Relaxed structures: Cs2RbTaS2Se2

The Rb and Cs atoms of Cs2RbTaS2Se2 were arranged in different patterns on the sites that they share. All patterns used one cell of 16 atoms with 6 of these sites, and the atoms and the lattice relaxed.

Cs2RbTaS2Se2 (Fmm2), relaxed in HSE06 (VASP):
{"group": "Fmm2", "cell": {"a": 10.867, "b": 13.388, "c": 8.508}, "sites": [["Cs", "8b", 0.25, 0.25, 0.1047], ["Rb", "4a", 0, 0, 0.0055], ["S", "8d", 0.1668, 0, 0.6671], ["Se", "8c", 0, 0.1512, 0.3531], ["Ta", "4a", 0, 0, 0.5103]]}

Cs2RbTaS2Se2 (P2), relaxed in PBEsol (VASP):
{"group": "P2", "cell": {"a": 8.318, "b": 8.557, "c": 8.411, "beta": 103.25}, "sites": [["Cs", "1b", 0, 0.3916, 0.5], ["Cs", "1b", 0, 0.8928, 0.5], ["Cs", "1c", 0.5, 0.8929, 0], ["Cs", "1d", 0.5, 0.503, 0.5], ["Rb", "1a", 0, 0.9928, 0], ["Rb", "1c", 0.5, 0.3867, 0], ["S", "2e", 0.1767, 0.3276, 0.1718], ["S", "2e", 0.3242, 0.8436, 0.3264], ["Se", "2e", 0.1568, 0.6402, 0.8467], ["Se", "2e", 0.3461, 0.1507, 0.6589], ["Ta", "1a", 0, 0.485, 0], ["Ta", "1d", 0.5, 0.9998, 0.5]]}

Cs2RbTaS2Se2 (P2), relaxed in r2SCAN (VASP):
{"group": "P2", "cell": {"a": 8.437, "b": 8.67, "c": 8.538, "beta": 102.38}, "sites": [["Cs", "1b", 0, 0.3923, 0.5], ["Cs", "1b", 0, 0.894, 0.5], ["Cs", "1c", 0.5, 0.8938, 0], ["Cs", "1d", 0.5, 0.5028, 0.5], ["Rb", "1a", 0, 0.9912, 0], ["Rb", "1c", 0.5, 0.3863, 0], ["S", "2e", 0.1734, 0.3285, 0.1676], ["S", "2e", 0.3276, 0.8456, 0.3299], ["Se", "2e", 0.1557, 0.6386, 0.8484], ["Se", "2e", 0.3475, 0.1498, 0.6575], ["Ta", "1a", 0, 0.4839, 0], ["Ta", "1d", 0.5, 0.9994, 0.5]]}

Cs2RbTaS2Se2 (Cmm2), relaxed in PBEsol (VASP):
{"group": "Cmm2", "cell": {"a": 10.328, "b": 12.926, "c": 8.704}, "sites": [["Cs", "2a", 0, 0, 0.0049], ["Cs", "2b", 0, 0.5, 0.4923], ["Cs", "4c", 0.25, 0.25, 0.1106], ["Rb", "4c", 0.25, 0.25, 0.6165], ["S", "4d", 0.1736, 0.5, 0.1527], ["S", "4d", 0.176, 0, 0.6679], ["Se", "4e", 0, 0.1591, 0.366], ["Se", "4e", 0, 0.3411, 0.8479], ["Ta", "2a", 0, 0, 0.5146], ["Ta", "2b", 0, 0.5, 0.9963]]}

Cs2RbTaS2Se2 (Cmm2), relaxed in r2SCAN (VASP):
{"group": "Cmm2", "cell": {"a": 10.551, "b": 13.038, "c": 8.843}, "sites": [["Cs", "2a", 0, 0, 0.006], ["Cs", "2b", 0, 0.5, 0.492], ["Cs", "4c", 0.25, 0.25, 0.1104], ["Rb", "4c", 0.25, 0.25, 0.6174], ["S", "4d", 0.1706, 0.5, 0.1497], ["S", "4d", 0.173, 0, 0.6661], ["Se", "4e", 0, 0.158, 0.3686], ["Se", "4e", 0, 0.3425, 0.8485], ["Ta", "2a", 0, 0, 0.5157], ["Ta", "2b", 0, 0.5, 0.996]]}

Cs2RbTaS2Se2 (Ccc2), relaxed in PBEsol (VASP):
{"group": "Ccc2", "cell": {"a": 10.342, "b": 12.908, "c": 8.701}, "sites": [["Cs", "4a", 0, 0, 0.1114], ["Cs", "4c", 0.25, 0.25, 0.9987], ["Rb", "4b", 0, 0.5, 0.1153], ["S", "8d", 0.0753, 0.2518, 0.6605], ["Se", "8d", 0.2463, 0.4091, 0.3568], ["Ta", "4c", 0.25, 0.25, 0.5056]]}

Cs2RbTaS2Se2 (Ccc2), relaxed in r2SCAN (VASP):
{"group": "Ccc2", "cell": {"a": 10.569, "b": 13.015, "c": 8.839}, "sites": [["Cs", "4a", 0, 0, 0.1112], ["Cs", "4c", 0.25, 0.25, 0.9991], ["Rb", "4b", 0, 0.5, 0.116], ["S", "8d", 0.0784, 0.2522, 0.6581], ["Se", "8d", 0.2459, 0.4079, 0.3585], ["Ta", "4c", 0.25, 0.25, 0.506]]}
